Relaxed crystal structures

Li2Sn5 (P4/mbm), relaxed in r2SCAN:
{"group": "P4/mbm", "cell": {"a": 10.257, "c": 3.129}, "sites": [["Sn", "2d", 0, 0.5, 0], ["Sn", "8i", 0.0692, 0.205, 0], ["Li", "4h", 0.1751, 0.6751, 0.5]]}

Li2CoSi3 (P63/mmc), relaxed in r2SCAN:
{"group": "P6_3/mmc", "cell": {"a": 4.931, "c": 7.428}, "sites": [["Co", "2a", 0, 0, 0], ["Si", "6h", 0.1668, 0.3336, 0.25], ["Li", "4f", "1/3", "2/3", 0.5585]]}

Li4NiCu7Si4 (P-43m), relaxed in r2SCAN:
{"group": "P-43m", "cell": {"a": 5.67}, "sites": [["Ni", "1a", 0, 0, 0], ["Cu", "1b", 0.5, 0.5, 0.5], ["Cu", "3c", 0, 0.5, 0.5], ["Cu", "3d", 0.5, 0, 0], ["Si", "4e", 0.2446, 0.2446, 0.2446], ["Li", "4e", 0.7502, 0.7502, 0.7502]]}

Li2NiCu3Ge2 (P4/nmm), relaxed in r2SCAN:
{"group": "P4/nmm", "origin": 2, "cell": {"a": 4.068, "c": 11.674}, "sites": [["Ni", "2a", 0.75, 0.25, 0], ["Cu", "2b", 0.75, 0.25, 0.5], ["Cu", "4f", 0.75, 0.25, 0.2445], ["Ge", "2c", 0.25, 0.25, 0.1118], ["Ge", "2c", 0.25, 0.25, 0.6287], ["Li", "2c", 0.25, 0.25, 0.3734], ["Li", "2c", 0.25, 0.25, 0.8772]]}

Li4CoCu7Si4 (P-43m), relaxed in r2SCAN:
{"group": "P-43m", "cell": {"a": 5.677}, "sites": [["Co", "1a", 0, 0, 0], ["Cu", "1b", 0.5, 0.5, 0.5], ["Cu", "3c", 0, 0.5, 0.5], ["Cu", "3d", 0.5, 0, 0], ["Si", "4e", 0.2444, 0.2444, 0.2444], ["Li", "4e", 0.7497, 0.7497, 0.7497]]}

Li3NiCu5Ge3 (P3m1), relaxed in r2SCAN:
{"group": "P3m1", "cell": {"a": 4.097, "c": 10.041}, "sites": [["Ni", "1a", 0, 0, 0], ["Ge", "1b", "1/3", "2/3", 0.0753], ["Cu", "1c", "2/3", "1/3", 0.1599], ["Li", "1a", 0, 0, 0.2487], ["Cu", "1b", "1/3", "2/3", 0.3312], ["Ge", "1c", "2/3", "1/3", 0.4119], ["Cu", "1a", 0, 0, 0.5014], ["Li", "1b", "1/3", "2/3", 0.5814], ["Cu", "1c", "2/3", "1/3", 0.6602], ["Ge", "1a", 0, 0, 0.7552], ["Cu", "1b", "1/3", "2/3", 0.8318], ["Li", "1c", "2/3", "1/3", 0.9122]]}

Li3NiCu5Ge3 (P4/nmm), relaxed in r2SCAN:
{"group": "P4/nmm", "origin": 2, "cell": {"a": 4.088, "c": 17.488}, "sites": [["Ni", "2a", 0.75, 0.25, 0], ["Cu", "2b", 0.75, 0.25, 0.5], ["Cu", "4f", 0.75, 0.25, 0.1613], ["Cu", "4f", 0.75, 0.25, 0.331], ["Ge", "2c", 0.25, 0.25, 0.0746], ["Ge", "2c", 0.25, 0.25, 0.4154], ["Ge", "2c", 0.25, 0.25, 0.7543], ["Li", "2c", 0.25, 0.25, 0.2467], ["Li", "2c", 0.25, 0.25, 0.5848], ["Li", "2c", 0.25, 0.25, 0.9188]]}

Li3NiCu5Ge3 (P-6m2), relaxed in r2SCAN:
{"group": "P-6m2", "cell": {"a": 4.103, "c": 21.295}, "sites": [["Ge", "1c", "1/3", "2/3", 0], ["Ni", "2i", "2/3", "1/3", 0.0544], ["Li", "2g", 0, 0, 0.0743], ["Cu", "2h", "1/3", "2/3", 0.1116], ["Ge", "2i", "2/3", "1/3", 0.1634], ["Cu", "2h", "1/3", "2/3", 0.2218], ["Li", "2g", 0, 0, 0.2504], ["Cu", "2i", "2/3", "1/3", 0.2763], ["Ge", "2h", "1/3", "2/3", 0.3331], ["Cu", "2i", "2/3", "1/3", 0.387], ["Li", "2g", 0, 0, 0.4173], ["Cu", "2h", "1/3", "2/3", 0.445], ["Ge", "1f", "2/3", "1/3", 0.5]]}
